Relaxed point defects in Mg4CdSe5 (P3m1)

Each is one defect in a periodic cell, named by the atoms that it adds and removes. Nearby atoms may have rearranged, and its site needn't be the most stable one. Unless it was free, the lattice is the bulk crystal's, which may come from another functional.

Cr in place of one Mg atom (Cd8CrMg31Se40, charge +4, atomic moments summing to 1.9 μB), relaxed in r2SCAN+rVV10:
80
Lattice="8.4631 0 0 4.2316 7.3293 0 0 0 34.205" pbc="T T T"
Mg 4.246 0.005 0.032
Mg 6.373 3.684 0.026
Mg 10.587 3.681 0.032
Mg 0.017 0.014 0.134
Se 4.256 2.462 0.756
Se 8.485 2.474 0.809
Se 6.381 6.12 0.808
Se 10.591 6.12 0.801
Mg 4.216 2.426 3.361
Mg 8.447 2.432 3.401
Mg 6.337 6.086 3.401
Mg 10.555 6.086 3.395
Se 2.1 3.637 4.167
Se 6.318 3.637 4.17
Se 8.44 7.314 4.167
Se 12.67 7.304 4.159
Mg 0.05 0.04 6.751
Mg 4.282 0.044 6.758
Mg 2.168 3.704 6.757
Mg 6.397 3.705 6.76
Se 4.289 2.49 7.527
Se 8.521 2.488 7.518
Se 6.404 6.155 7.518
Se 10.635 6.154 7.519
Mg 4.202 2.414 10.126
Mg 8.435 2.414 10.119
Mg 6.319 6.08 10.119
Mg 10.55 6.079 10.12
Se 6.315 3.632 10.87
Se 10.546 3.632 10.874
Se 8.431 7.296 10.874
Se 12.662 7.296 10.868
Mg 0.004 0.005 13.476
Mg 4.239 0.01 13.481
Mg 2.126 3.671 13.481
Mg 6.35 3.67 13.478
Se 8.474 2.454 14.233
Se 6.359 6.119 14.235
Se 10.59 6.119 14.243
Se 4.244 2.454 14.257
Mg 8.455 2.431 16.824
Mg 6.341 6.094 16.826
Mg 10.568 6.093 16.834
Mg 4.225 2.431 16.853
Se 10.559 3.648 17.645
Se 6.342 3.651 17.64
Se 8.448 7.305 17.646
Se 12.683 7.312 17.629
Mg 4.228 0.004 20.205
Mg 8.464 0.004 20.182
Mg 6.361 3.676 20.199
Mg 10.573 3.665 20.204
Se 4.245 2.458 20.98
Se 10.595 6.122 21.038
Se 8.469 2.431 21.063
Se 6.338 6.126 21.06
Cd 4.202 2.417 23.565
Cd 6.376 6.02 23.649
Cd 10.436 6.011 23.618
Cd 8.407 2.49 23.654
Se 4.206 0.01 24.657
Se 2.115 3.624 24.662
Se 6.298 3.631 24.707
Se 12.676 7.313 24.864
Mg 4.252 0.157 27.177
Mg 2.236 3.617 27.182
Mg 6.352 3.67 27.226
Cr 12.677 7.314 27.178
Se 8.532 2.264 27.974
Se 10.705 6.192 27.972
Se 6.24 6.265 27.971
Se 4.3 2.502 28.108
Cd 8.442 2.36 30.735
Cd 6.279 6.119 30.729
Cd 10.585 6.102 30.742
Cd 4.215 2.427 30.774
Se 6.368 3.674 31.6
Se 10.544 3.659 31.603
Se 8.447 7.298 31.601
Se 12.673 7.307 31.722

Cr in place of one Mg atom (Cd8CrMg31Se40, charge +2, atomic moments summing to 3.3 μB), relaxed in r2SCAN+rVV10:
80
Lattice="8.4631 0 0 4.2316 7.3293 0 0 0 34.205" pbc="T T T"
Mg 0.017 0.019 0.048
Mg 4.249 0.023 0.049
Mg 2.136 3.682 0.049
Mg 6.36 3.682 0.048
Se 4.253 2.465 0.816
Se 8.484 2.467 0.793
Se 6.37 6.129 0.794
Se 10.6 6.13 0.796
Mg 4.219 2.433 3.407
Mg 8.452 2.441 3.376
Mg 6.341 6.095 3.378
Mg 10.565 6.098 3.379
Se 6.337 3.654 4.189
Se 10.556 3.657 4.19
Se 8.448 7.307 4.192
Se 12.681 7.318 4.16
Mg 0.02 0.017 6.712
Mg 4.247 0.003 6.756
Mg 6.369 3.682 6.754
Mg 10.585 3.684 6.754
Se 4.249 2.46 7.523
Se 8.484 2.442 7.595
Se 6.351 6.135 7.593
Se 10.622 6.139 7.59
Mg 4.211 2.424 10.052
Mg 8.452 2.459 10.138
Mg 6.359 6.077 10.136
Mg 10.568 6.093 10.131
Se 6.309 3.633 10.905
Se 2.114 3.652 10.925
Se 8.457 7.32 10.921
Se 4.241 7.327 11.158
Mg 4.257 0.062 13.445
Mg 6.274 3.618 13.422
Mg 2.174 3.666 13.45
Cr 0.088 0.05 13.608
Se 8.425 2.445 14.24
Se 6.321 6.072 14.239
Se 10.713 6.192 14.245
Se 4.219 2.442 14.34
Mg 4.212 2.426 16.91
Mg 8.436 2.431 16.877
Mg 6.325 6.081 16.881
Mg 10.602 6.115 16.89
Se 6.328 3.645 17.644
Se 10.544 3.663 17.609
Se 8.449 7.288 17.607
Se 4.235 7.326 17.655
Mg 0.025 0.019 20.246
Mg 4.248 -0.001 20.202
Mg 6.37 3.68 20.227
Mg 10.585 3.683 20.203
Se 4.247 2.455 20.96
Se 8.487 2.465 21.005
Se 6.374 6.123 21.003
Se 10.603 6.126 20.987
Cd 4.187 2.403 23.604
Cd 8.422 2.404 23.647
Cd 6.307 6.067 23.645
Cd 10.527 6.063 23.633
Se 2.106 3.641 24.629
Se 6.322 3.639 24.629
Se 8.446 7.318 24.629
Se 12.672 7.305 24.63
Mg 0.027 0.023 27.203
Mg 4.26 0.026 27.203
Mg 2.146 3.688 27.204
Mg 6.373 3.688 27.203
Se 4.263 2.47 27.997
Se 8.495 2.47 27.992
Se 6.379 6.134 27.992
Se 10.609 6.134 27.994
Cd 4.179 2.397 30.624
Cd 8.411 2.398 30.622
Cd 6.295 6.062 30.622
Cd 10.526 6.062 30.623
Se 6.33 3.646 31.641
Se 10.562 3.646 31.642
Se 8.446 7.311 31.642
Se 12.678 7.311 31.64

Cr in place of one Mg atom (Cd8CrMg31Se40, atomic moments summing to 3.3 μB), relaxed in r2SCAN+rVV10:
80
Lattice="8.4631 0 0 4.2316 7.3293 0 0 0 34.205" pbc="T T T"
Se 4.246 2.455 0.782
Se 8.474 2.455 0.796
Se 6.359 6.116 0.798
Se 10.593 6.12 0.769
Mg 10.571 6.097 3.341
Mg 4.223 2.431 3.352
Mg 8.454 2.432 3.362
Mg 6.338 6.095 3.363
Se 6.332 3.647 4.165
Se 10.566 3.652 4.158
Se 8.453 7.313 4.159
Se 12.678 7.312 4.162
Mg 0.014 0.011 6.731
Mg 4.248 0.011 6.728
Mg 2.131 3.678 6.728
Mg 6.362 3.676 6.732
Se 4.251 2.459 7.536
Se 8.484 2.46 7.536
Se 6.368 6.125 7.535
Se 10.599 6.124 7.539
Mg 4.224 2.435 10.106
Mg 8.456 2.436 10.106
Mg 6.34 6.1 10.106
Mg 10.572 6.1 10.109
Se 6.335 3.653 10.915
Se 10.567 3.652 10.913
Se 8.45 7.317 10.913
Se 12.683 7.318 10.915
Mg 0.016 0.014 13.486
Mg 4.244 0.013 13.483
Mg 2.129 3.676 13.483
Mg 6.36 3.678 13.486
Se 4.249 2.459 14.292
Se 8.482 2.462 14.294
Se 6.367 6.125 14.294
Se 10.598 6.125 14.285
Mg 4.223 2.435 16.863
Mg 8.458 2.443 16.866
Mg 6.345 6.101 16.867
Mg 10.576 6.104 16.853
Se 6.333 3.653 17.671
Se 10.57 3.662 17.674
Se 8.459 7.317 17.675
Se 12.685 7.321 17.663
Mg 0.037 0.027 20.233
Mg 4.275 0.019 20.249
Mg 2.15 3.702 20.248
Mg 6.365 3.68 20.246
Se 4.256 2.464 21.039
Se 8.501 2.476 21.016
Se 6.388 6.133 21.016
Se 10.635 6.147 21.065
Cd 4.191 2.408 23.694
Cd 8.477 2.455 23.663
Cd 6.374 6.095 23.664
Cd 10.674 6.147 23.726
Se 6.341 3.652 24.606
Se 0.119 0.061 24.716
Se 10.593 3.707 24.673
Se 8.515 7.307 24.668
Mg 6.277 3.619 27.161
Mg 10.556 3.692 27.241
Mg 8.468 7.313 27.235
Cr 0.011 0.001 27.267
Se 8.395 2.451 27.95
Se 6.318 6.043 27.943
Se 4.186 2.427 28.017
Se 10.616 6.141 28.104
Cd 8.382 2.388 30.598
Cd 6.269 6.045 30.594
Cd 4.187 2.399 30.664
Cd 10.514 6.054 30.749
Se 6.312 3.636 31.625
Se 10.519 3.595 31.624
Se 8.382 7.293 31.624
Se 12.669 7.305 31.627
Mg 0.018 0.012 34.192
Mg 4.23 0.006 34.191
Mg 2.119 3.664 34.191
Mg 6.358 3.674 34.194

Cr in place of one Mg atom (Cd8CrMg31Se40, charge -2, atomic moments summing to 3.3 μB), relaxed in r2SCAN+rVV10:
80
Lattice="8.4631 0 0 4.2316 7.3293 0 0 0 34.205" pbc="T T T"
Mg 0.021 0.019 0.022
Mg 4.254 0.017 0.027
Mg 2.136 3.685 0.027
Mg 6.371 3.685 0.023
Se 4.259 2.466 0.853
Se 8.488 2.464 0.864
Se 6.371 6.131 0.863
Se 10.607 6.131 0.866
Mg 4.225 2.436 3.41
Mg 8.453 2.427 3.424
Mg 6.332 6.102 3.424
Mg 10.576 6.102 3.429
Se 10.567 3.648 4.215
Se 6.332 3.651 4.221
Se 8.448 7.32 4.214
Se 12.681 7.316 4.253
Mg 0.01 0.01 6.847
Mg 4.238 0.011 6.79
Mg 2.125 3.671 6.791
Mg 6.357 3.675 6.797
Se 10.578 6.114 7.549
Se 4.246 2.457 7.57
Se 8.477 2.471 7.56
Se 6.374 6.115 7.561
Mg 10.565 6.098 10.149
Mg 4.218 2.434 10.169
Mg 8.449 2.414 10.164
Mg 6.319 6.105 10.163
Se 12.665 7.307 10.805
Se 10.556 3.649 10.901
Se 6.332 3.651 10.902
Se 8.441 7.313 10.901
Cr 0.085 0.049 13.407
Mg 6.384 3.686 13.506
Mg 10.569 3.704 13.505
Mg 8.489 7.306 13.505
Se 4.249 2.457 14.236
Se 10.622 6.137 14.233
Se 8.484 2.493 14.257
Se 6.401 6.102 14.26
Mg 4.217 2.428 16.792
Mg 8.45 2.427 16.777
Mg 6.334 6.091 16.78
Mg 10.577 6.1 16.753
Se 6.325 3.641 17.626
Se 10.564 3.653 17.611
Se 8.452 7.311 17.612
Se 12.68 7.312 17.628
Mg 0.002 0.002 20.177
Mg 4.238 0.001 20.168
Mg 2.119 3.67 20.167
Mg 6.347 3.664 20.181
Se 4.234 2.446 20.974
Se 8.472 2.451 20.974
Se 6.358 6.114 20.973
Se 10.585 6.113 20.979
Cd 4.193 2.408 23.639
Cd 8.43 2.413 23.64
Cd 6.314 6.076 23.639
Cd 10.54 6.073 23.644
Se 6.325 3.644 24.627
Se 10.559 3.644 24.637
Se 8.442 7.31 24.636
Se 12.673 7.31 24.628
Mg 0.018 0.017 27.19
Mg 4.25 0.018 27.198
Mg 2.135 3.681 27.198
Mg 6.365 3.681 27.189
Se 4.254 2.464 28.006
Se 8.484 2.463 28
Se 6.368 6.127 28
Se 10.602 6.128 28.004
Cd 4.208 2.418 30.667
Cd 8.44 2.419 30.66
Cd 6.324 6.084 30.66
Cd 10.555 6.082 30.664
Se 6.34 3.654 31.681
Se 10.569 3.653 31.686
Se 8.454 7.316 31.686
Se 12.686 7.318 31.681

Cr in place of one Mg atom (Cd8CrMg31Se40, charge -1, atomic moments summing to 3.8 μB), relaxed in r2SCAN+rVV10:
80
Lattice="8.4631 0 0 4.2316 7.3293 0 0 0 34.205" pbc="T T T"
Mg 0.017 0.014 0.013
Mg 4.249 0.014 0.018
Mg 2.133 3.679 0.015
Mg 6.364 3.679 0.014
Se 4.253 2.462 0.82
Se 8.484 2.461 0.816
Se 6.368 6.125 0.817
Se 10.602 6.125 0.82
Mg 4.218 2.434 3.398
Mg 8.449 2.431 3.392
Mg 6.33 6.094 3.395
Mg 10.568 6.094 3.398
Se 6.33 3.647 4.197
Se 10.557 3.646 4.195
Se 8.443 7.311 4.182
Se 12.675 7.315 4.197
Mg 4.226 0 6.77
Mg 8.459 0.009 6.791
Mg 6.349 3.663 6.79
Mg 10.568 3.662 6.788
Se 4.232 2.444 7.546
Se 10.576 6.114 7.547
Se 8.463 2.449 7.583
Se 6.349 6.115 7.552
Mg 4.2 2.417 10.144
Mg 6.315 6.085 10.15
Mg 10.545 6.085 10.146
Mg 8.431 2.42 10.201
Se 6.298 3.643 10.901
Se 10.555 3.644 10.9
Se 8.426 7.301 10.914
Se 12.656 7.289 10.902
Mg 8.453 0.01 13.516
Mg 6.349 3.651 13.515
Mg 10.562 3.653 13.514
Mg 8.45 7.319 13.525
Se 8.462 2.445 14.185
Se 4.229 2.44 14.266
Se 6.338 6.103 14.268
Se 10.577 6.106 14.265
Cr 8.467 2.434 16.799
Mg 4.229 2.456 16.866
Mg 6.308 6.077 16.875
Mg 10.596 6.086 16.866
Se 2.131 3.663 17.643
Se 6.327 3.65 17.635
Se 4.217 7.304 17.635
Se 8.449 7.31 17.629
Mg 0.041 0.031 20.146
Mg 6.392 3.689 20.147
Mg 4.274 0.025 20.175
Mg 2.166 3.695 20.154
Se 4.282 2.471 21.015
Se 8.515 2.477 21.007
Se 6.393 6.138 21.007
Se 10.626 6.142 21.014
Cd 4.215 2.421 23.629
Cd 8.447 2.423 23.615
Cd 6.332 6.089 23.622
Cd 10.561 6.089 23.629
Se 6.349 3.66 24.649
Se 4.232 7.325 24.649
Se 2.116 3.659 24.652
Se 8.462 7.323 24.656
Mg 0.032 0.024 27.192
Mg 4.263 0.024 27.198
Mg 2.148 3.689 27.193
Mg 6.379 3.69 27.192
Se 4.268 2.471 28.018
Se 8.499 2.471 28.016
Se 6.383 6.135 28.019
Se 10.615 6.135 28.018
Cd 4.206 2.417 30.652
Cd 8.438 2.417 30.651
Cd 6.322 6.081 30.654
Cd 10.554 6.081 30.652
Se 6.338 3.651 31.653
Se 10.569 3.652 31.654
Se 8.454 7.317 31.655
Se 12.685 7.317 31.653

Cr in place of one Mg atom (Cd8CrMg31Se40, charge +1, atomic moments summing to 2.6 μB), relaxed in r2SCAN+rVV10:
80
Lattice="8.4631 0 0 4.2316 7.3293 0 0 0 34.205" pbc="T T T"
Mg 6.357 3.67 0.03
Mg 10.575 3.673 0.01
Mg 8.467 7.324 0.009
Mg 0.011 0.009 0.078
Se 4.236 2.448 0.737
Se 8.475 2.461 0.779
Se 6.365 6.113 0.776
Se 10.586 6.115 0.763
Mg 4.22 2.432 3.345
Mg 8.455 2.437 3.377
Mg 6.342 6.096 3.375
Mg 10.565 6.095 3.367
Se 2.106 3.649 4.135
Se 6.327 3.646 4.132
Se 8.45 7.32 4.134
Se 12.679 7.313 4.129
Mg 0.013 0.011 6.72
Mg 4.246 0.014 6.722
Mg 2.132 3.676 6.723
Mg 6.359 3.675 6.722
Se 4.251 2.459 7.512
Se 8.482 2.46 7.505
Se 6.367 6.124 7.506
Se 10.598 6.124 7.509
Mg 4.223 2.435 10.086
Mg 8.455 2.434 10.083
Mg 6.34 6.099 10.083
Mg 10.571 6.099 10.084
Se 6.334 3.652 10.894
Se 10.566 3.652 10.895
Se 8.45 7.317 10.895
Se 12.682 7.316 10.893
Mg 0.012 0.01 13.458
Mg 4.244 0.012 13.46
Mg 2.129 3.674 13.46
Mg 6.357 3.674 13.459
Se 4.248 2.458 14.3
Se 8.48 2.458 14.285
Se 6.365 6.122 14.285
Se 10.595 6.122 14.288
Mg 8.447 2.434 16.835
Mg 6.335 6.092 16.836
Mg 10.562 6.093 16.838
Mg 4.216 2.429 16.856
Se 6.331 3.65 17.698
Se 10.553 3.651 17.699
Se 8.443 7.304 17.699
Se 12.676 7.313 17.677
Mg 0.018 0.017 20.212
Mg 4.242 0.005 20.243
Mg 6.366 3.681 20.243
Mg 10.584 3.681 20.243
Se 4.246 2.459 21.032
Se 8.48 2.445 21.1
Se 6.349 6.132 21.099
Se 10.614 6.135 21.089
Cd 4.168 2.392 23.632
Cd 8.404 2.418 23.713
Cd 6.3 6.048 23.712
Cd 10.515 6.056 23.695
Se 6.281 3.618 24.678
Se 10.554 3.635 24.682
Se 8.43 7.306 24.678
Se 12.678 7.316 24.88
Mg 4.237 0.048 27.211
Mg 6.269 3.618 27.204
Mg 2.152 3.658 27.215
Cr 0.06 0.035 27.306
Se 8.415 2.424 27.967
Se 6.297 6.076 27.969
Se 10.696 6.182 27.979
Se 4.205 2.435 28.076
Cd 4.186 2.404 30.747
Cd 8.409 2.388 30.683
Cd 6.28 6.064 30.693
Cd 10.581 6.095 30.707
Se 6.328 3.64 31.621
Se 10.525 3.654 31.591
Se 8.433 7.274 31.588
Se 12.683 7.316 31.666

One Cd vacancy (Cd13Mg56Se70), relaxed in r2SCAN+rVV10:
139
Lattice="-10.5789 -3.6646 0 8.4631 -7.3293 0 0 0 34.205" pbc="T T T"
Mg -4.236 -7.333 0.026
Mg 0.015 -7.329 0
Se -2.105 -8.565 0.777
Se 2.135 -8.557 0.774
Se -8.448 -4.909 0.776
Se -4.206 -4.878 0.777
Se 0 -4.883 0.775
Se 4.222 -4.907 0.775
Se -2.113 -1.24 0.775
Mg 2.127 -8.555 3.349
Mg 0.003 -4.886 3.35
Mg 4.229 -4.897 3.35
Mg -2.113 -1.232 3.35
Mg -2.109 -8.558 3.352
Mg -8.455 -4.898 3.351
Mg -4.219 -4.884 3.351
Se -4.23 -7.333 4.147
Se 0.007 -7.332 4.153
Se 4.24 -7.336 4.164
Se -6.342 -3.67 4.156
Se -2.108 -3.669 4.17
Se 2.12 -3.673 4.165
Se 0.006 -0.009 4.154
Mg -4.231 -7.331 6.725
Mg 0.002 -7.33 6.728
Mg 4.234 -7.331 6.738
Mg -6.344 -3.667 6.731
Mg -2.113 -3.667 6.742
Mg 2.117 -3.668 6.738
Mg 0.001 -0.003 6.729
Se -2.115 -8.551 7.534
Se 2.116 -8.552 7.539
Se -8.462 -4.887 7.538
Se -4.231 -4.89 7.542
Se 0.003 -4.89 7.547
Se 4.236 -4.886 7.543
Se -2.113 -1.222 7.544
Mg -2.118 -8.547 10.11
Mg 2.112 -8.548 10.113
Mg -8.466 -4.883 10.112
Mg -4.232 -4.887 10.117
Mg -0.001 -4.886 10.121
Mg 4.233 -4.881 10.119
Mg -2.117 -1.219 10.117
Se -2.117 -10.988 10.921
Se -4.23 -7.328 10.931
Se -0.003 -7.33 10.927
Se 4.228 -7.327 10.92
Se -6.35 -3.662 10.918
Se -2.118 -3.662 10.925
Se 2.115 -3.66 10.923
Mg -2.12 -10.979 13.495
Mg -4.23 -7.327 13.509
Mg -0.009 -7.33 13.504
Mg 4.224 -7.324 13.493
Mg -6.355 -3.658 13.49
Mg -2.124 -3.657 13.5
Mg 2.11 -3.654 13.497
Se -2.118 -8.548 14.329
Se 2.112 -8.548 14.307
Se -8.47 -4.874 14.305
Se -4.242 -4.877 14.302
Se -0.006 -4.881 14.299
Se 4.224 -4.882 14.299
Se -2.12 -1.209 14.301
Mg -2.12 -8.55 16.917
Mg 2.103 -8.545 16.881
Mg -8.48 -4.858 16.879
Mg -4.258 -4.88 16.876
Mg -0.006 -4.88 16.87
Mg 4.226 -4.876 16.872
Mg -2.119 -1.197 16.873
Se -4.246 -7.318 17.669
Se 0.002 -7.314 17.696
Se 4.219 -7.32 17.69
Se 8.45 -7.332 17.731
Se -6.363 -3.653 17.715
Se -2.13 -3.649 17.654
Se 2.109 -3.642 17.664
Mg -2.151 -3.663 20.209
Mg 2.144 -3.616 20.225
Mg -2.098 -10.848 20.324
Mg -4.146 -7.373 20.252
Mg -0.1 -7.436 20.278
Mg 4.192 -7.295 20.258
Mg -6.371 -3.665 20.296
Se 0.006 -4.896 20.946
Se -4.233 -4.894 21.035
Se 4.231 -4.851 21.037
Se -2.124 -1.207 21.046
Se 2.098 -8.543 21.098
Se -8.495 -4.87 21.127
Se -2.139 -8.52 21.212
Cd 0.038 -4.329 23.431
Cd -2.757 -1.367 23.542
Cd 1.914 -8.669 23.744
Cd -4.105 -5.196 23.655
Cd 4.344 -4.72 23.674
Cd -8.337 -4.686 23.783
Se -4.012 -7.55 24.629
Se -2.119 -3.632 24.646
Se -1.661 -10.245 24.666
Se -0.506 -8.128 24.677
Se 3.953 -7.199 24.656
Se -6.073 -3.743 24.673
Se 2.144 -3.545 24.654
Mg -4.261 -7.319 27.134
Mg -2.004 -10.85 27.214
Mg -0.079 -7.535 27.224
Mg 4.225 -7.328 27.23
Mg -6.305 -3.7 27.227
Mg -2.085 -3.674 27.246
Mg 2.098 -3.682 27.239
Se 0.005 -5.015 27.888
Se -2.032 -1.18 27.875
Se 2.125 -8.586 28.017
Se -8.449 -4.896 28.009
Se -4.192 -4.897 28.023
Se 4.221 -4.885 28.004
Se -2.213 -8.515 28.179
Cd -2.078 -1.208 30.548
Cd 0.003 -4.937 30.558
Cd 4.24 -4.894 30.648
Cd 2.126 -8.574 30.664
Cd -8.439 -4.899 30.659
Cd -4.205 -4.906 30.662
Cd -2.125 -8.558 30.801
Se -2.074 -3.652 31.54
Se 4.27 -7.355 31.57
Se 0.031 -7.329 31.633
Se -6.326 -3.685 31.619
Se 2.095 -3.696 31.571
Se 0.012 -0.044 31.629
Se -4.261 -7.324 31.668
Mg -2.098 -3.667 34.13
Mg 4.25 -7.343 34.154
Mg -6.336 -3.675 34.193
Mg 2.116 -3.682 34.153
Mg 0.008 -0.024 34.2
